Relaxed structures: Fm-3m K2PdCl6(111) on I41/amd BaCu2O2(100)

3 cells of K2PdCl6(111) on 2 of BaCu2O2(100), with [11-2] along [010]; the film is strained by −1.7% and −3.4% in the plane and +2.1% along its normal. The learned potential PET-MAD placed the film on the substrate, for up to three pairs of terminations. DFT then relaxed up to 6 Å on each side of the interface, with the rest of the substrate held and the rest of the film rigid, and the same atoms of each slab alone.

The interface (28 Ba, 72 Cl, 56 Cu, 24 K, 56 O and 12 Pd atoms), relaxed in r2SCAN+rVV10:
248
Lattice="-11.3854 0 0 -5.6927 -10.027 0 0 0 53.76" pbc="T T F"
Cu -11.384 -9.51 6.601
Cu -5.691 -9.51 6.601
Ba -14.232 -7.664 6.97
O -11.387 -7.662 6.982
Ba -8.539 -7.664 6.97
O -5.694 -7.662 6.982
Ba -11.382 -4.999 6.984
Ba -5.689 -4.999 6.984
Cu -9.961 -1.372 6.999
Cu -7.122 -1.372 7.003
Cu -4.268 -1.372 6.999
Cu -1.429 -1.372 7.003
O -14.236 -5.194 7.144
O -8.544 -5.194 7.144
O -11.388 -2.486 7.143
O -5.695 -2.486 7.143
O -8.541 -0.259 7.18
O -2.849 -0.259 7.18
Cu -8.539 -4.015 8.502
Cu -2.847 -4.015 8.502
Cu -11.386 -8.424 8.721
Cu -5.693 -8.424 8.721
O -14.233 -7.482 9.824
O -8.54 -7.482 9.824
Cu -12.804 -6.328 9.82
Cu -9.972 -6.329 9.82
Cu -7.112 -6.328 9.82
Cu -4.279 -6.329 9.82
O -11.387 -5.158 9.834
O -5.695 -5.158 9.834
O -8.538 -2.727 9.826
O -2.846 -2.727 9.826
O -11.388 -9.876 9.902
O -5.695 -9.876 9.902
Ba -11.386 -2.538 9.869
Ba -5.693 -2.538 9.869
Ba -8.539 -0.067 9.881
Ba -2.846 -0.067 9.881
Cu -11.385 -8.774 11.324
Cu -5.693 -8.774 11.324
Cu -8.539 -3.76 11.324
Cu -2.846 -3.76 11.324
O -11.385 -7.624 12.747
O -5.693 -7.624 12.747
Ba -14.232 -7.52 12.747
Ba -8.539 -7.52 12.747
Ba -11.385 -5.013 12.747
Ba -5.693 -5.013 12.747
O -8.539 -4.91 12.747
O -2.846 -4.91 12.747
O -11.385 -2.403 12.747
O -5.693 -2.403 12.747
Cu -9.962 -1.253 12.747
Cu -7.116 -1.253 12.747
Cu -4.269 -1.253 12.747
Cu -1.423 -1.253 12.747
O -8.539 -0.104 12.747
O -2.846 -0.104 12.747
Cu -11.385 -8.774 14.17
Cu -5.693 -8.774 14.17
Cu -8.539 -3.76 14.17
Cu -2.846 -3.76 14.17
O -11.385 -9.923 15.594
O -5.693 -9.923 15.594
O -14.232 -7.417 15.594
O -8.539 -7.417 15.594
Cu -12.809 -6.267 15.594
Cu -9.962 -6.267 15.594
Cu -7.116 -6.267 15.594
Cu -4.269 -6.267 15.594
O -11.385 -5.117 15.594
O -5.693 -5.117 15.594
O -8.539 -2.61 15.594
O -2.846 -2.61 15.594
Ba -11.385 -2.507 15.594
Ba -5.693 -2.507 15.594
Ba -8.539 0 15.594
Ba -2.846 0 15.594
Cu -11.385 -8.774 17.017
Cu -5.693 -8.774 17.017
Cu -8.539 -3.76 17.017
Cu -2.846 -3.76 17.017
O -11.385 -7.624 18.44
O -5.693 -7.624 18.44
Ba -14.232 -7.52 18.44
Ba -8.539 -7.52 18.44
Ba -11.385 -5.013 18.44
Ba -5.693 -5.013 18.44
O -8.539 -4.91 18.44
O -2.846 -4.91 18.44
O -11.385 -2.403 18.44
O -5.693 -2.403 18.44
Cu -9.962 -1.253 18.44
Cu -7.116 -1.253 18.44
Cu -4.269 -1.253 18.44
Cu -1.423 -1.253 18.44
O -8.539 -0.104 18.44
O -2.846 -0.104 18.44
Cu -5.68 -8.779 19.837
Cu -2.905 -3.643 19.752
Cu -11.415 -8.743 19.875
Cu -8.557 -3.817 19.894
O -11.324 -5.175 21.172
O -3.018 -2.583 21.227
Ba -8.544 -10.018 21.254
O -11.433 -9.901 21.269
O -5.682 -9.893 21.26
O -8.505 -7.428 21.346
O -5.657 -5.172 21.283
Ba -11.36 -2.53 21.327
Ba -8.539 -0.03 21.337
O -14.19 -7.438 21.363
Cu -4.282 -6.363 21.37
Cu -9.903 -6.266 21.352
Cu -7.08 -6.296 21.39
O -8.592 -2.745 21.36
Ba -5.756 -2.567 21.382
Cu -12.745 -6.284 21.564
Cu -2.653 -4.017 22.28
Cu -5.65 -8.589 22.558
Cu -8.609 -4.066 22.647
Cu -11.377 -8.777 22.71
O -13.354 -5.35 23.22
O -2.881 -0.218 23.869
O -14.268 -10.005 24.021
O -11.323 -2.304 23.965
O -5.782 -2.327 24.04
O -5.601 -7.574 24.072
O -8.631 -5.151 24.091
Cu -4.362 -1.211 24.091
Cu -1.395 -1.23 24.105
O -11.254 -7.712 24.171
Cu -9.992 -1.091 24.192
Cu -7.115 -1.067 24.242
Ba -8.556 -7.702 24.349
Ba -14.222 -7.452 24.331
Ba -11.233 -4.799 24.606
Ba -6.116 -4.824 24.625
Cu -5.823 -9.187 25.004
Cu -11.484 -9.059 25.439
Cl -3.84 -5.565 26.662
Cl -0.915 -0.216 26.73
Cl -6.736 -0.428 26.82
Cl -12.276 -6.927 27
Cl -9.655 -8.839 27.09
Cl -6.921 -6.975 27.129
Cl -12.518 -3.587 27.239
Cl -9.53 -2.202 27.268
K -3.979 -2.103 27.45
Cl -6.621 -3.793 27.504
K -15.182 -9.016 27.624
K -9.455 -5.289 27.925
Pd -7.673 -8.78 28.473
Pd -13.406 -5.385 28.469
Pd -7.674 -2.101 28.718
Cl -2.731 -0.527 29.744
Cl -14.295 -7.087 29.762
Cl -5.78 -8.742 29.888
Cl -3.142 -3.886 29.865
Cl -8.71 -7.301 30.039
Cl -11.587 -5.366 30.034
Cl -8.62 -0.465 30.04
Cl -5.8 -1.915 30.051
K -11.518 -8.754 30.299
K -5.879 -5.465 30.302
Cl -8.637 -3.797 30.316
K -11.407 -2.139 30.279
K -7.702 -8.772 32.909
K -13.394 -5.429 32.909
K -7.702 -2.087 32.909
Cl -13.37 -8.773 32.974
Cl -10.568 -7.144 32.98
Cl -4.876 -7.06 32.983
Cl -7.677 -5.431 32.974
Cl -4.875 -3.801 32.98
Cl -10.569 -3.718 32.983
Cl -1.984 -2.088 32.974
Cl -10.568 -0.459 32.98
Cl -4.876 -0.376 32.983
Pd -11.5 -8.772 34.339
Pd -5.808 -5.429 34.339
Pd -11.5 -2.087 34.339
Cl -9.632 -8.778 35.706
Cl -12.429 -7.14 35.697
Cl -6.741 -7.059 35.697
Cl -3.94 -5.436 35.706
Cl -6.737 -3.798 35.697
Cl -12.434 -3.717 35.697
Cl -9.632 -2.093 35.706
Cl -1.044 -0.456 35.697
Cl -6.741 -0.374 35.697
K -15.301 -8.772 35.773
K -9.608 -5.43 35.773
K -3.915 -2.088 35.773
K -11.497 -8.772 38.582
Cl -5.78 -8.773 38.647
Cl -11.472 -5.431 38.647
K -5.804 -5.429 38.582
K -11.497 -2.087 38.582
Cl -5.78 -2.088 38.647
Cl -14.363 -7.144 38.653
Cl -8.671 -7.06 38.656
Cl -8.67 -3.801 38.653
Cl -2.979 -3.718 38.656
Cl -2.978 -0.459 38.653
Cl -8.672 -0.376 38.656
Pd -15.296 -8.772 40.013
Pd -9.603 -5.429 40.013
Pd -3.91 -2.087 40.013
Cl -13.428 -8.778 41.379
K -7.711 -8.772 41.447
Cl -10.536 -7.059 41.371
Cl -4.839 -7.14 41.37
K -13.403 -5.43 41.447
Cl -7.735 -5.436 41.379
Cl -10.532 -3.798 41.37
Cl -4.843 -3.717 41.371
K -7.711 -2.088 41.447
Cl -2.042 -2.093 41.379
Cl -4.839 -0.456 41.37
Cl -10.536 -0.374 41.371
K -15.293 -8.771 44.244
K -9.601 -5.429 44.244
K -3.908 -2.087 44.244
Cl -9.57 -8.775 44.335
Cl -3.877 -5.433 44.335
Cl -9.57 -2.09 44.335
Cl -6.776 -7.155 44.356
Cl -12.47 -7.052 44.36
Cl -12.469 -3.813 44.356
Cl -6.777 -3.71 44.36
Cl -6.776 -0.47 44.356
Cl -1.085 -0.368 44.36
Pd -7.716 -8.773 45.733
Pd -13.409 -5.431 45.733
Pd -7.716 -2.088 45.733
K -11.526 -8.772 46.913
K -5.833 -5.429 46.913
K -11.526 -2.087 46.913
Cl -5.85 -8.774 47.102
Cl -14.361 -7.07 47.066
Cl -8.665 -7.129 47.063
Cl -11.543 -5.432 47.102
Cl -2.973 -3.787 47.063
Cl -8.668 -3.728 47.066
Cl -5.85 -2.09 47.102
Cl -8.665 -0.445 47.063
Cl -2.976 -0.386 47.066

The strained slab of Fm-3m K2PdCl6(111) alone (72 Cl, 24 K and 12 Pd atoms), relaxed in r2SCAN+rVV10:
108
Lattice="-11.3854 0 0 -5.6927 -10.027 0 0 0 33.6" pbc="T T F"
Cl -9.552 -8.76 6.904
Cl -12.421 -7.053 6.945
Cl -3.859 -5.42 6.902
Cl -9.553 -2.078 6.908
Cl -1.037 -0.369 6.946
Cl -6.735 -7.113 6.955
Cl -12.429 -3.77 6.953
Cl -6.728 -3.711 6.95
Cl -6.736 -0.427 6.958
K -15.27 -8.76 7.097
K -9.577 -5.415 7.097
K -3.885 -2.074 7.097
Pd -7.689 -8.759 8.275
Pd -13.381 -5.417 8.272
Pd -7.688 -2.075 8.277
Cl -8.639 -7.142 9.646
Cl -14.325 -7.044 9.639
Cl -2.947 -3.8 9.645
Cl -8.631 -3.702 9.644
Cl -8.639 -0.458 9.65
Cl -2.941 -0.359 9.641
K -11.502 -8.762 9.736
Cl -5.841 -8.76 9.683
Cl -11.534 -5.416 9.681
K -5.809 -5.421 9.738
K -11.503 -2.078 9.737
Cl -5.84 -2.074 9.685
K -7.702 -8.763 12.54
K -13.394 -5.421 12.54
K -7.702 -2.079 12.54
Cl -13.37 -8.764 12.605
Cl -10.568 -7.135 12.611
Cl -4.877 -7.052 12.614
Cl -7.677 -5.422 12.605
Cl -4.875 -3.793 12.611
Cl -10.569 -3.709 12.614
Cl -1.984 -2.08 12.605
Cl -10.568 -0.45 12.611
Cl -4.877 -0.367 12.614
Pd -11.501 -8.763 13.97
Pd -5.808 -5.421 13.97
Pd -11.501 -2.079 13.97
Cl -9.633 -8.769 15.337
Cl -12.43 -7.132 15.328
Cl -6.741 -7.05 15.328
Cl -3.94 -5.427 15.337
Cl -6.737 -3.789 15.328
Cl -12.434 -3.708 15.328
Cl -9.633 -2.085 15.337
Cl -6.741 -0.366 15.328
Cl -1.044 -0.447 15.328
K -15.301 -8.764 15.405
K -9.608 -5.421 15.405
K -3.916 -2.079 15.405
K -11.497 -8.763 18.213
K -5.804 -5.421 18.213
K -11.497 -2.079 18.213
Cl -5.78 -8.764 18.278
Cl -14.363 -7.135 18.284
Cl -8.672 -7.052 18.287
Cl -11.472 -5.422 18.278
Cl -8.67 -3.793 18.284
Cl -2.979 -3.709 18.287
Cl -5.78 -2.08 18.278
Cl -2.978 -0.45 18.284
Cl -8.672 -0.367 18.287
Pd -15.296 -8.763 19.644
Pd -9.603 -5.421 19.644
Pd -3.91 -2.079 19.644
Cl -13.428 -8.769 21.01
Cl -10.536 -7.05 21.002
Cl -4.839 -7.132 21.001
Cl -7.735 -5.427 21.01
Cl -10.532 -3.789 21.001
Cl -4.843 -3.708 21.002
Cl -2.042 -2.085 21.01
Cl -10.536 -0.366 21.002
Cl -4.839 -0.447 21.001
K -7.711 -8.764 21.078
K -13.403 -5.421 21.078
K -7.711 -2.079 21.078
K -15.293 -8.762 23.875
K -9.601 -5.42 23.875
K -3.908 -2.078 23.875
Cl -9.57 -8.766 23.966
Cl -6.776 -7.146 23.987
Cl -12.47 -7.044 23.991
Cl -3.877 -5.424 23.966
Cl -12.469 -3.804 23.987
Cl -6.777 -3.701 23.991
Cl -9.57 -2.082 23.966
Cl -6.776 -0.462 23.987
Cl -1.085 -0.359 23.991
Pd -7.716 -8.764 25.364
Pd -13.409 -5.422 25.364
Pd -7.716 -2.08 25.364
K -11.526 -8.763 26.544
K -5.833 -5.421 26.544
K -11.526 -2.078 26.544
Cl -5.85 -8.766 26.733
Cl -14.361 -7.062 26.697
Cl -8.665 -7.121 26.695
Cl -11.543 -5.423 26.733
Cl -2.973 -3.778 26.695
Cl -8.668 -3.719 26.697
Cl -5.85 -2.081 26.733
Cl -8.666 -0.436 26.695
Cl -2.976 -0.377 26.697
